Relaxed structures from a DFT study of an adlayer of CN on Si-terminated hexagonal MoSi2(10-11)

They can include metastable forms and reference structures, such as a clean host or a free molecule. Learned potentials proposed many of the starting structures, and made any amorphous part.

A slab (C8Mo18N8Si42), relaxed in rev-vdW-DF2 with the first 27 atoms held:
76
Lattice="10.3614 0 0 -1.1248 10.3002 0 0 0 25" pbc="T T F"
Si 4.466 0.665 6
Si 9.451 2.389 6.018
Si 7.545 4.098 6
Si 2.169 5.822 6.018
Si 0.262 7.532 6
Si 5.248 9.255 6.018
Si 1.502 1.751 6.596
Si 4.58 5.184 6.596
Si 7.659 8.617 6.596
Si 7.383 1.099 7.139
Mo 5.476 2.832 7.148
Si 0.1 4.532 7.139
Mo 8.555 6.265 7.148
Si 3.179 7.965 7.139
Mo 1.273 9.699 7.148
Mo 9.818 0.487 7.717
Mo 2.536 3.92 7.717
Mo 5.614 7.354 7.717
Si 3.408 1.566 8.296
Mo 8.417 3.292 8.287
Si 6.487 4.999 8.296
Mo 1.134 6.726 8.287
Si -0.796 8.433 8.296
Mo 4.213 10.159 8.287
Si 0.491 2.657 8.839
Si 3.57 6.09 8.839
Si 6.649 9.524 8.839
Si 1.402 0.347 9.317
Si 4.482 3.802 9.323
Si 6.357 2.131 9.398
Si 9.44 5.575 9.386
Si 7.554 7.237 9.354
Si 2.157 8.963 9.411
Si 8.703 1.448 10.046
Si 1.442 4.867 10.039
Si 4.526 8.299 10.09
Mo 2.365 2.509 10.497
Mo 5.466 5.937 10.512
Si 4.277 0.849 10.625
Si 7.364 4.283 10.626
Si 0.097 7.742 10.642
Mo 8.507 9.417 10.578
Mo 9.73 3.61 11.018
Mo 6.664 0.194 11.069
Mo 2.487 7.011 11.191
Si 0.312 1.295 11.596
Mo 5.322 3.119 11.615
Mo 8.411 6.532 11.644
Mo 1.1 9.994 11.637
Si 3.266 4.52 11.675
Si 6.377 7.983 11.727
Si 7.589 2.388 12.222
Si 0.311 5.748 12.203
Si 3.3 9.143 12.262
C 9.837 2.36 12.94
Si 2.479 1.784 13.042
Si 5.454 5.235 13.001
C 5.872 9.324 12.996
C 2.368 5.414 13.06
Si 8.868 8.422 13.111
N 4.653 9.866 13.078
Si 7.465 10.279 13.114
C 4.647 2.387 13.39
C 7.633 5.814 13.39
C 0.524 9.244 13.426
N 8.629 1.715 13.507
N 1.107 4.932 13.545
Si 3.629 6.631 13.572
Si 0.813 3.207 13.93
N 3.908 1.917 14.218
N 6.852 5.394 14.209
N -0.114 8.691 14.299
C 3.309 7.574 15.118
C 0.467 3.118 15.734
N 3.142 8.25 16.053
N 0.242 3.001 16.871

A slab (C8Mo18N8Si42), relaxed in rev-vdW-DF2 with the first 27 atoms held:
76
Lattice="10.3614 0 0 -1.1248 10.3002 0 0 0 25" pbc="T T F"
Si 4.466 0.665 6
Si 9.451 2.389 6.018
Si 7.545 4.098 6
Si 2.169 5.822 6.018
Si 0.262 7.532 6
Si 5.248 9.255 6.018
Si 1.502 1.751 6.596
Si 4.58 5.184 6.596
Si 7.659 8.617 6.596
Si 7.383 1.099 7.139
Mo 5.476 2.832 7.148
Si 0.1 4.532 7.139
Mo 8.555 6.265 7.148
Si 3.179 7.965 7.139
Mo 1.273 9.699 7.148
Mo 9.818 0.487 7.717
Mo 2.536 3.92 7.717
Mo 5.614 7.354 7.717
Si 3.408 1.566 8.296
Mo 8.417 3.292 8.287
Si 6.487 4.999 8.296
Mo 1.134 6.726 8.287
Si -0.796 8.433 8.296
Mo 4.213 10.159 8.287
Si 0.491 2.657 8.839
Si 3.57 6.09 8.839
Si 6.649 9.524 8.839
Si 1.402 0.347 9.317
Si 4.483 3.801 9.323
Si 6.358 2.13 9.398
Si 9.439 5.574 9.386
Si 7.554 7.237 9.354
Si 2.158 8.964 9.41
Si 8.704 1.448 10.046
Si 1.442 4.867 10.039
Si 4.528 8.299 10.088
Mo 2.365 2.51 10.498
Mo 5.465 5.935 10.515
Si 4.277 0.85 10.623
Si 7.364 4.282 10.627
Si 0.096 7.742 10.64
Mo 8.507 9.416 10.579
Mo 9.731 3.609 11.02
Mo 6.664 0.192 11.07
Mo 2.485 7.014 11.187
Si 0.313 1.293 11.596
Mo 5.323 3.116 11.614
Mo 8.412 6.53 11.645
Mo 1.101 9.993 11.637
Si 3.269 4.525 11.672
Si 6.378 7.982 11.727
Si 7.589 2.386 12.222
Si 0.313 5.749 12.202
Si 3.306 9.144 12.253
C 9.838 2.356 12.94
Si 2.479 1.783 13.041
Si 5.452 5.227 13.005
C 5.874 9.321 12.996
C 2.369 5.409 13.062
Si 8.87 8.419 13.113
N 4.654 9.862 13.08
Si 7.466 10.276 13.113
C 4.647 2.385 13.389
C 7.632 5.813 13.39
C 0.528 9.243 13.425
N 8.629 1.712 13.507
N 1.107 4.927 13.543
Si 3.626 6.626 13.569
Si 0.812 3.203 13.928
N 3.909 1.915 14.218
N 6.852 5.392 14.21
N -0.108 8.69 14.3
N 3.353 7.482 15.054
C 0.464 3.117 15.733
C 3.26 8.16 16.025
N 0.24 3 16.87

A slab (C9Mo18N9Si42), relaxed in rev-vdW-DF2 with the first 27 atoms held:
78
Lattice="10.3614 0 0 -1.1248 10.3002 0 0 0 25" pbc="T T F"
Si 4.466 0.665 6
Si 9.451 2.389 6.018
Si 7.545 4.098 6
Si 2.169 5.822 6.018
Si 0.262 7.532 6
Si 5.248 9.255 6.018
Si 1.502 1.751 6.596
Si 4.58 5.184 6.596
Si 7.659 8.617 6.596
Si 7.383 1.099 7.139
Mo 5.476 2.832 7.148
Si 0.1 4.532 7.139
Mo 8.555 6.265 7.148
Si 3.179 7.965 7.139
Mo 1.273 9.699 7.148
Mo 9.818 0.487 7.717
Mo 2.536 3.92 7.717
Mo 5.614 7.354 7.717
Si 3.408 1.566 8.296
Mo 8.417 3.292 8.287
Si 6.487 4.999 8.296
Mo 1.134 6.726 8.287
Si -0.796 8.433 8.296
Mo 4.213 10.159 8.287
Si 0.491 2.657 8.839
Si 3.57 6.09 8.839
Si 6.649 9.524 8.839
Si 1.398 0.346 9.321
Si 4.482 3.81 9.329
Si 7.551 7.24 9.342
Si 6.365 2.154 9.405
Si 9.431 5.569 9.397
Si 2.166 8.973 9.411
Si 1.436 4.876 10.044
Si 8.703 1.427 10.066
Si 4.534 8.306 10.105
Mo 2.347 2.513 10.501
Mo 5.468 5.958 10.522
Mo 8.554 9.388 10.503
Si 4.263 0.858 10.613
Si 0.11 7.737 10.625
Si 7.381 4.299 10.669
Mo 6.614 0.229 11.041
Mo 9.75 3.598 11.057
Mo 2.488 7.017 11.181
Si 0.262 1.23 11.635
Mo 5.322 3.144 11.616
Mo 8.396 6.579 11.627
Mo 1.106 10.006 11.627
Si 3.261 4.523 11.678
Si 6.413 8.093 11.75
Si 7.589 2.337 12.225
Si 0.284 5.798 12.212
Si 3.305 9.165 12.263
Si 2.454 1.777 13.048
C 9.785 2.31 12.97
Si 5.46 5.258 13.015
Si 8.789 8.667 13.017
C 5.912 9.423 13.016
N 4.651 9.917 13.036
C 2.35 5.415 13.051
C 4.636 2.416 13.388
C 7.627 5.916 13.394
C 0.532 9.199 13.406
N 8.586 1.691 13.528
N 1.086 4.931 13.516
Si 3.616 6.633 13.573
Si 0.78 3.198 13.921
Si 7.31 10.253 13.953
N 3.884 1.947 14.205
N 6.848 5.479 14.208
N -0.136 8.631 14.236
C 3.272 7.619 15.084
C 0.432 3.154 15.723
C 7.048 10.139 15.764
N 3.058 8.35 15.967
N 0.204 3.066 16.862
N 6.895 9.978 16.907

A slab (C9Mo18N9Si42), relaxed in rev-vdW-DF2 with the first 27 atoms held:
78
Lattice="10.3614 0 0 -1.1248 10.3002 0 0 0 25" pbc="T T F"
Si 4.466 0.665 6
Si 9.451 2.389 6.018
Si 7.545 4.098 6
Si 2.169 5.822 6.018
Si 0.262 7.532 6
Si 5.248 9.255 6.018
Si 1.502 1.751 6.596
Si 4.58 5.184 6.596
Si 7.659 8.617 6.596
Si 7.383 1.099 7.139
Mo 5.476 2.832 7.148
Si 0.1 4.532 7.139
Mo 8.555 6.265 7.148
Si 3.179 7.965 7.139
Mo 1.273 9.699 7.148
Mo 9.818 0.487 7.717
Mo 2.536 3.92 7.717
Mo 5.614 7.354 7.717
Si 3.408 1.566 8.296
Mo 8.417 3.292 8.287
Si 6.487 4.999 8.296
Mo 1.134 6.726 8.287
Si -0.796 8.433 8.296
Mo 4.213 10.159 8.287
Si 0.491 2.657 8.839
Si 3.57 6.09 8.839
Si 6.649 9.524 8.839
Si 1.398 0.35 9.31
Si 4.48 3.799 9.316
Si 6.356 2.13 9.393
Si 9.444 5.584 9.391
Si 7.553 7.236 9.365
Si 2.154 8.957 9.41
Si 8.701 1.464 10.044
Si 1.44 4.871 10.037
Si 4.526 8.3 10.093
Mo 2.362 2.511 10.495
Mo 5.458 5.929 10.514
Si 4.277 0.846 10.619
Si 7.367 4.284 10.626
Mo 8.479 9.441 10.571
Si 0.076 7.762 10.704
Mo 9.738 3.613 11.014
Mo 6.673 0.194 11.068
Mo 2.493 7.008 11.195
Si 0.314 1.296 11.598
Mo 5.317 3.104 11.595
Mo 1.1 9.999 11.627
Si 3.268 4.518 11.666
Mo 8.41 6.506 11.673
Si 6.384 7.971 11.723
Si 7.583 2.385 12.22
Si 0.324 5.757 12.204
Si 3.295 9.136 12.277
C 9.838 2.379 12.935
Si 8.595 0.014 12.952
Si 2.478 1.787 13.042
Si 5.45 5.199 12.999
C 5.881 9.33 12.978
C 2.383 5.414 13.054
N 4.661 9.858 13.074
C 7.651 5.65 13.337
C 4.65 2.377 13.374
C 0.461 9.253 13.367
N 8.638 1.725 13.496
N 1.12 4.933 13.538
Si 3.645 6.62 13.595
Si 8.594 8.12 13.587
Si 0.816 3.212 13.936
N 3.911 1.913 14.206
N 6.889 5.18 14.151
N -0.207 8.707 14.206
C 3.251 7.575 15.112
C 7.61 7.981 15.151
C 0.472 3.135 15.737
N 2.962 8.279 15.995
N 6.899 7.905 16.071
N 0.25 3.036 16.876

A slab (C10Mo18N10Si42), relaxed in rev-vdW-DF2 with the first 27 atoms held:
80
Lattice="10.3614 0 0 -1.1248 10.3002 0 0 0 25" pbc="T T F"
Si 4.466 0.665 6
Si 9.451 2.389 6.018
Si 7.545 4.098 6
Si 2.169 5.822 6.018
Si 0.262 7.532 6
Si 5.248 9.255 6.018
Si 1.502 1.751 6.596
Si 4.58 5.184 6.596
Si 7.659 8.617 6.596
Si 7.383 1.099 7.139
Mo 5.476 2.832 7.148
Si 0.1 4.532 7.139
Mo 8.555 6.265 7.148
Si 3.179 7.965 7.139
Mo 1.273 9.699 7.148
Mo 9.818 0.487 7.717
Mo 2.536 3.92 7.717
Mo 5.614 7.354 7.717
Si 3.408 1.566 8.296
Mo 8.417 3.292 8.287
Si 6.487 4.999 8.296
Mo 1.134 6.726 8.287
Si -0.796 8.433 8.296
Mo 4.213 10.159 8.287
Si 0.491 2.657 8.839
Si 3.57 6.09 8.839
Si 6.649 9.524 8.839
Si 1.403 0.374 9.337
Si 4.459 3.8 9.337
Si 7.558 7.222 9.316
Si 6.335 2.108 9.402
Si 9.443 5.528 9.384
Si 2.187 9.009 9.393
Si 4.526 8.284 10.045
Si 8.738 1.477 10.07
Si 1.462 4.879 10.094
Mo 5.474 5.939 10.475
Si 0.089 7.672 10.497
Mo 2.337 2.539 10.553
Si 7.379 4.266 10.609
Mo 8.437 9.403 10.647
Si 4.233 0.867 10.8
Mo 2.441 7.072 11.031
Mo 6.679 0.169 11.126
Mo 9.791 3.621 11.168
Mo 8.46 6.52 11.549
Si 6.455 7.952 11.624
Mo 1.028 9.807 11.605
Si 0.333 1.166 11.713
Mo 5.28 3.156 11.654
Si 3.309 4.664 11.816
Si 3.428 9.144 12.209
Si 7.486 2.292 12.269
Si 0.276 5.768 12.267
Si -0.804 8.449 12.8
C 5.684 8.992 12.947
C -0.255 2.368 13.003
Si 5.712 5.268 12.992
C 2.838 6.064 13.034
N 1.589 6.591 13.037
N 8.877 2.949 13.061
Si 7.15 10.094 13.096
C 7.828 5.812 13.363
C 2.296 0.061 13.544
C 4.737 2.606 13.547
Si 1.202 3.413 13.499
N 4.452 8.559 13.555
Si 4.252 6.825 13.978
N 7.138 5.293 14.201
N 4.28 2.312 14.608
C 9.209 8.588 14.601
N 2.365 0.496 14.659
C 8.266 0.683 14.715
C 0.42 4.604 14.713
Si 2.606 2.163 15.255
N -0.072 5.355 15.461
N 8.168 1.241 15.734
C 3.973 6.651 15.783
N 9.028 8.636 15.754
N 3.796 6.411 16.909

A slab (C10Mo18N10Si42), relaxed in rev-vdW-DF2 with the first 27 atoms held:
80
Lattice="10.3614 0 0 -1.1248 10.3002 0 0 0 25" pbc="T T F"
Si 4.466 0.665 6
Si 9.451 2.389 6.018
Si 7.545 4.098 6
Si 2.169 5.822 6.018
Si 0.262 7.532 6
Si 5.248 9.255 6.018
Si 1.502 1.751 6.596
Si 4.58 5.184 6.596
Si 7.659 8.617 6.596
Si 7.383 1.099 7.139
Mo 5.476 2.832 7.148
Si 0.1 4.532 7.139
Mo 8.555 6.265 7.148
Si 3.179 7.965 7.139
Mo 1.273 9.699 7.148
Mo 9.818 0.487 7.717
Mo 2.536 3.92 7.717
Mo 5.614 7.354 7.717
Si 3.408 1.566 8.296
Mo 8.417 3.292 8.287
Si 6.487 4.999 8.296
Mo 1.134 6.726 8.287
Si -0.796 8.433 8.296
Mo 4.213 10.159 8.287
Si 0.491 2.657 8.839
Si 3.57 6.09 8.839
Si 6.649 9.524 8.839
Si 1.397 0.377 9.322
Si 4.469 3.814 9.333
Si 7.546 7.235 9.327
Si 6.323 2.1 9.411
Si 9.428 5.538 9.388
Si 2.206 9.013 9.393
Si 8.732 1.457 10.123
Si 1.443 4.875 10.074
Si 4.557 8.31 10.095
Mo 2.34 2.534 10.528
Mo 5.488 5.978 10.49
Si 0.095 7.669 10.471
Mo 8.509 9.39 10.504
Si 7.374 4.285 10.615
Si 4.249 0.879 10.812
Mo 2.428 7.068 11.016
Mo 6.664 0.186 11.223
Mo 9.785 3.641 11.171
Mo 5.272 3.195 11.65
Mo 8.444 6.583 11.584
Mo 1.043 9.853 11.573
Si 0.293 1.151 11.709
Si 3.272 4.656 11.757
Si 6.514 8.108 11.772
Si 0.258 5.775 12.249
Si 3.365 9.101 12.207
Si 7.456 2.292 12.31
Si -0.75 8.527 12.735
C 10.086 2.357 13.009
Si 5.72 5.322 12.957
C 2.799 5.99 13.009
N 1.577 6.576 13.027
N 8.86 2.938 13.082
C 5.544 8.951 13.123
C 7.818 5.824 13.377
C 2.524 0.223 13.457
Si 1.135 3.441 13.542
C 4.674 2.998 13.579
N 4.268 8.443 13.57
Si 7.291 0.222 13.813
C 8.577 9.493 13.881
Si 4.173 6.734 13.991
N 7.124 5.283 14.198
N 2.722 0.723 14.523
N 7.781 10.153 14.478
N 4.17 2.966 14.665
C 0.288 4.638 14.72
C 6.301 0.689 15.282
Si 2.613 2.345 15.295
N -0.186 5.427 15.44
C 3.9 6.518 15.796
N 5.621 0.913 16.198
N 3.744 6.259 16.92

A slab (C10Mo18N10Si42), relaxed in rev-vdW-DF2 with the first 27 atoms held:
80
Lattice="10.3614 0 0 -1.1248 10.3002 0 0 0 25" pbc="T T F"
Si 4.466 0.665 6
Si 9.451 2.389 6.018
Si 7.545 4.098 6
Si 2.169 5.822 6.018
Si 0.262 7.532 6
Si 5.248 9.255 6.018
Si 1.502 1.751 6.596
Si 4.58 5.184 6.596
Si 7.659 8.617 6.596
Si 7.383 1.099 7.139
Mo 5.476 2.832 7.148
Si 0.1 4.532 7.139
Mo 8.555 6.265 7.148
Si 3.179 7.965 7.139
Mo 1.273 9.699 7.148
Mo 9.818 0.487 7.717
Mo 2.536 3.92 7.717
Mo 5.614 7.354 7.717
Si 3.408 1.566 8.296
Mo 8.417 3.292 8.287
Si 6.487 4.999 8.296
Mo 1.134 6.726 8.287
Si -0.796 8.433 8.296
Mo 4.213 10.159 8.287
Si 0.491 2.657 8.839
Si 3.57 6.09 8.839
Si 6.649 9.524 8.839
Si 1.399 0.372 9.342
Si 7.556 7.22 9.311
Si 6.334 2.114 9.408
Si 4.458 3.804 9.355
Si 9.453 5.543 9.392
Si 2.193 9.007 9.409
Si 8.722 1.464 10.046
Si 1.453 4.87 10.1
Si 4.569 8.296 10.07
Mo 8.523 9.384 10.445
Mo 5.491 5.956 10.495
Si 0.113 7.663 10.516
Mo 2.311 2.534 10.637
Si 7.376 4.292 10.604
Si 4.252 0.858 10.776
Mo 2.448 7.07 11.018
Mo 9.742 3.64 11.125
Mo 6.736 0.182 11.151
Si 0.249 1.105 11.611
Mo 8.451 6.594 11.586
Mo 5.316 3.133 11.658
Si 6.497 8.065 11.684
Mo 1.072 9.802 11.717
Si 3.341 4.644 11.81
Si 0.278 5.741 12.227
Si 3.451 9.09 12.194
Si 7.562 2.362 12.265
Si 9.353 8.642 12.706
C -0.23 2.332 12.931
Si 5.704 5.204 13.043
C 2.841 6.025 13.021
N 1.587 6.525 13.034
N 8.958 2.979 13.118
C 5.665 8.988 13.063
Si 1.502 2.888 13.265
C 4.764 2.204 13.365
C 7.835 5.813 13.376
Si 7.865 0.066 13.554
N 4.397 8.516 13.574
C 1.197 9.535 13.692
Si 4.236 6.788 13.993
N 4.278 1.525 14.228
N 7.166 5.273 14.216
C 8.569 9.618 14.184
Si 2.59 1.069 14.335
C 1.415 4.088 14.679
N 1.296 9.68 14.931
C 7.309 1.015 15.029
N 8.808 10.041 15.278
N 1.253 4.763 15.617
C 4.085 6.687 15.816
N 6.938 1.689 15.904
N 4.087 6.6 16.977

A slab (C10Mo18N10Si42), relaxed in rev-vdW-DF2 with the first 27 atoms held:
80
Lattice="10.3614 0 0 -1.1248 10.3002 0 0 0 25" pbc="T T F"
Si 4.466 0.665 6
Si 9.451 2.389 6.018
Si 7.545 4.098 6
Si 2.169 5.822 6.018
Si 0.262 7.532 6
Si 5.248 9.255 6.018
Si 1.502 1.751 6.596
Si 4.58 5.184 6.596
Si 7.659 8.617 6.596
Si 7.383 1.099 7.139
Mo 5.476 2.832 7.148
Si 0.1 4.532 7.139
Mo 8.555 6.265 7.148
Si 3.179 7.965 7.139
Mo 1.273 9.699 7.148
Mo 9.818 0.487 7.717
Mo 2.536 3.92 7.717
Mo 5.614 7.354 7.717
Si 3.408 1.566 8.296
Mo 8.417 3.292 8.287
Si 6.487 4.999 8.296
Mo 1.134 6.726 8.287
Si -0.796 8.433 8.296
Mo 4.213 10.159 8.287
Si 0.491 2.657 8.839
Si 3.57 6.09 8.839
Si 6.649 9.524 8.839
Si 1.387 0.37 9.335
Si 4.465 3.813 9.336
Si 7.546 7.234 9.322
Si 6.323 2.103 9.408
Si 9.437 5.532 9.39
Si 2.205 9.013 9.396
Si 8.744 1.46 10.106
Si 1.45 4.87 10.082
Si 4.555 8.311 10.092
Mo 2.335 2.531 10.542
Mo 5.496 5.98 10.485
Si 0.109 7.668 10.459
Mo 8.502 9.385 10.489
Si 7.376 4.299 10.603
Si 4.251 0.874 10.826
Mo 2.433 7.068 11.023
Mo 6.702 0.187 11.217
Mo 9.78 3.629 11.189
Mo 8.456 6.597 11.593
Mo 1.043 9.838 11.6
Si 0.287 1.144 11.706
Mo 5.274 3.191 11.65
Si 6.495 8.086 11.739
Si 3.275 4.649 11.784
Si 0.268 5.764 12.246
Si 3.375 9.086 12.227
Si 7.482 2.344 12.251
Si -0.697 8.474 12.715
C 10.078 2.34 13.028
Si 5.713 5.312 12.962
C 2.803 6.005 13.021
N 1.57 6.571 13.039
N 8.858 2.936 13.115
C 5.572 8.944 13.112
C 7.819 5.827 13.378
C 2.482 0.168 13.498
Si 1.151 3.407 13.549
C 4.686 2.882 13.573
N 4.298 8.469 13.604
Si 7.445 0.202 13.7
Si 4.184 6.749 13.996
N 7.126 5.29 14.202
N 8.932 9.179 14.304
C 7.998 9.9 14.268
N 2.628 0.637 14.588
N 4.191 2.766 14.653
C 0.317 4.62 14.721
C 6.706 0.831 15.253
Si 2.596 2.285 15.315
N -0.152 5.416 15.436
C 3.915 6.506 15.799
N 6.222 1.179 16.253
N 3.761 6.224 16.918

A slab (C10Mo18N10Si42), relaxed in rev-vdW-DF2 with the first 27 atoms held:
80
Lattice="10.3614 0 0 -1.1248 10.3002 0 0 0 25" pbc="T T F"
Si 4.466 0.665 6
Si 9.451 2.389 6.018
Si 7.545 4.098 6
Si 2.169 5.822 6.018
Si 0.262 7.532 6
Si 5.248 9.255 6.018
Si 1.502 1.751 6.596
Si 4.58 5.184 6.596
Si 7.659 8.617 6.596
Si 7.383 1.099 7.139
Mo 5.476 2.832 7.148
Si 0.1 4.532 7.139
Mo 8.555 6.265 7.148
Si 3.179 7.965 7.139
Mo 1.273 9.699 7.148
Mo 9.818 0.487 7.717
Mo 2.536 3.92 7.717
Mo 5.614 7.354 7.717
Si 3.408 1.566 8.296
Mo 8.417 3.292 8.287
Si 6.487 4.999 8.296
Mo 1.134 6.726 8.287
Si -0.796 8.433 8.296
Mo 4.213 10.159 8.287
Si 0.491 2.657 8.839
Si 3.57 6.09 8.839
Si 6.649 9.524 8.839
Si 1.401 0.366 9.35
Si 4.473 3.805 9.33
Si 7.548 7.226 9.322
Si 6.335 2.106 9.406
Si 9.433 5.543 9.383
Si 2.186 9.008 9.402
Si 8.717 1.454 10.067
Si 1.454 4.876 10.051
Si 4.543 8.302 10.096
Mo 5.485 5.959 10.498
Si 0.074 7.674 10.508
Mo 8.529 9.384 10.466
Mo 2.354 2.526 10.577
Si 7.38 4.291 10.616
Si 4.275 0.841 10.684
Mo 2.416 7.071 11.038
Mo 6.701 0.178 11.183
Mo 9.807 3.616 11.184
Mo 5.289 3.15 11.636
Mo 8.423 6.574 11.602
Mo 1.084 9.908 11.641
Si 0.179 1.048 11.702
Si 3.352 4.685 11.716
Si 6.458 8.045 11.729
Si 0.236 5.773 12.214
Si 3.376 9.132 12.25
Si 7.461 2.307 12.275
Si 9.144 8.675 12.784
C 10.017 2.293 12.993
Si 5.693 5.225 13.028
C 2.806 5.964 13.011
N 1.572 6.493 12.998
Si 2.599 1.436 13.134
N 8.843 2.934 13.112
C 5.557 8.92 13.104
Si 1.202 3.302 13.234
C 4.627 2.405 13.401
C 7.804 5.826 13.403
N 4.292 8.435 13.589
C 0.62 9 13.604
Si 7.588 0.085 13.669
Si 4.173 6.716 14.025
N 7.131 5.272 14.232
C 8.229 9.745 14.195
N 3.973 1.843 14.252
N 0.771 8.723 14.746
C 1.116 4.216 14.827
C 6.942 0.995 15.123
N 8.649 10.091 15.269
N 1.009 4.774 15.846
C 3.998 6.592 15.84
N 6.569 1.67 15.995
N 3.994 6.479 16.998

A slab (C10Mo18N10Si42), relaxed in rev-vdW-DF2 with the first 27 atoms held:
80
Lattice="10.3614 0 0 -1.1248 10.3002 0 0 0 25" pbc="T T F"
Si 4.466 0.665 6
Si 9.451 2.389 6.018
Si 7.545 4.098 6
Si 2.169 5.822 6.018
Si 0.262 7.532 6
Si 5.248 9.255 6.018
Si 1.502 1.751 6.596
Si 4.58 5.184 6.596
Si 7.659 8.617 6.596
Si 7.383 1.099 7.139
Mo 5.476 2.832 7.148
Si 0.1 4.532 7.139
Mo 8.555 6.265 7.148
Si 3.179 7.965 7.139
Mo 1.273 9.699 7.148
Mo 9.818 0.487 7.717
Mo 2.536 3.92 7.717
Mo 5.614 7.354 7.717
Si 3.408 1.566 8.296
Mo 8.417 3.292 8.287
Si 6.487 4.999 8.296
Mo 1.134 6.726 8.287
Si -0.796 8.433 8.296
Mo 4.213 10.159 8.287
Si 0.491 2.657 8.839
Si 3.57 6.09 8.839
Si 6.649 9.524 8.839
Si 1.401 0.366 9.35
Si 4.473 3.804 9.33
Si 7.548 7.226 9.322
Si 6.335 2.106 9.406
Si 9.433 5.543 9.383
Si 2.186 9.008 9.402
Si 8.717 1.454 10.067
Si 1.454 4.876 10.051
Si 4.543 8.302 10.096
Mo 5.485 5.959 10.498
Si 0.073 7.673 10.508
Mo 8.529 9.384 10.466
Mo 2.354 2.526 10.577
Si 7.379 4.29 10.616
Si 4.275 0.841 10.683
Mo 2.415 7.072 11.037
Mo 6.701 0.177 11.183
Mo 9.807 3.616 11.183
Mo 5.288 3.15 11.636
Mo 8.423 6.574 11.601
Mo 1.084 9.908 11.64
Si 0.178 1.048 11.703
Si 3.352 4.685 11.715
Si 6.458 8.045 11.729
Si 0.236 5.773 12.214
Si 3.376 9.132 12.249
Si 7.46 2.306 12.275
Si 9.143 8.674 12.784
C 10.016 2.293 12.994
Si 5.693 5.224 13.028
C 2.806 5.963 13.01
N 1.572 6.494 12.997
Si 2.599 1.437 13.134
N 8.843 2.935 13.111
C 5.556 8.92 13.104
Si 1.202 3.302 13.234
C 4.627 2.404 13.401
C 7.805 5.824 13.402
N 4.292 8.435 13.589
C 0.617 8.996 13.605
Si 7.588 0.084 13.669
Si 4.173 6.715 14.024
N 7.132 5.27 14.231
C 8.229 9.744 14.197
N 3.973 1.842 14.252
N 0.776 8.724 14.746
C 1.11 4.22 14.825
C 6.946 1 15.121
N 8.65 10.087 15.271
N 0.992 4.78 15.841
C 3.996 6.59 15.839
N 6.579 1.684 15.989
N 3.989 6.479 16.998

A slab (C10Mo18N10Si42), relaxed in rev-vdW-DF2 with the first 27 atoms held:
80
Lattice="10.3614 0 0 -1.1248 10.3002 0 0 0 25" pbc="T T F"
Si 4.466 0.665 6
Si 9.451 2.389 6.018
Si 7.545 4.098 6
Si 2.169 5.822 6.018
Si 0.262 7.532 6
Si 5.248 9.255 6.018
Si 1.502 1.751 6.596
Si 4.58 5.184 6.596
Si 7.659 8.617 6.596
Si 7.383 1.099 7.139
Mo 5.476 2.832 7.148
Si 0.1 4.532 7.139
Mo 8.555 6.265 7.148
Si 3.179 7.965 7.139
Mo 1.273 9.699 7.148
Mo 9.818 0.487 7.717
Mo 2.536 3.92 7.717
Mo 5.614 7.354 7.717
Si 3.408 1.566 8.296
Mo 8.417 3.292 8.287
Si 6.487 4.999 8.296
Mo 1.134 6.726 8.287
Si -0.796 8.433 8.296
Mo 4.213 10.159 8.287
Si 0.491 2.657 8.839
Si 3.57 6.09 8.839
Si 6.649 9.524 8.839
Si 1.405 0.379 9.348
Si 4.464 3.786 9.334
Si 7.558 7.227 9.316
Si 6.345 2.116 9.403
Si 9.426 5.521 9.379
Si 2.176 9.005 9.379
Si 4.514 8.28 10.038
Si 8.736 1.492 10.075
Si 1.449 4.862 10.104
Mo 5.466 5.935 10.458
Si 0.068 7.679 10.485
Mo 2.375 2.505 10.605
Si 7.38 4.233 10.647
Si 4.255 0.828 10.689
Mo 8.422 9.411 10.674
Mo 2.42 7.089 11.027
Mo 6.677 0.16 11.116
Mo 9.781 3.639 11.198
Mo 8.46 6.512 11.546
Mo 5.283 3.187 11.627
Si 6.441 7.931 11.613
Mo 1.019 9.795 11.592
Si 0.323 1.203 11.727
Si 3.361 4.766 11.711
Si 3.43 9.154 12.208
Si 0.295 5.795 12.255
Si 7.299 2.174 12.501
Si -0.801 8.444 12.798
Si 5.732 5.327 12.95
C 5.682 8.973 12.935
C 10.018 2.376 13.022
N 8.756 2.917 13.023
C 2.845 6.087 13.027
N 1.596 6.6 13.086
Si 7.173 10.041 13.065
Si 2.768 2.465 13.209
C 7.828 5.82 13.365
C 2.278 0.248 13.466
Si 0.829 3.68 13.644
N 4.448 8.564 13.556
C 4.578 2.498 13.722
N 5.753 2.253 13.827
Si 4.261 6.837 13.987
N 7.139 5.296 14.202
N 2.394 1.044 14.37
C 9.323 8.505 14.618
C 8.426 0.572 14.706
C 0.184 4.512 15.146
N 8.455 1.087 15.752
C 3.986 6.656 15.788
N 9.22 8.465 15.781
N -0.176 5.123 16.071
N 3.809 6.435 16.917
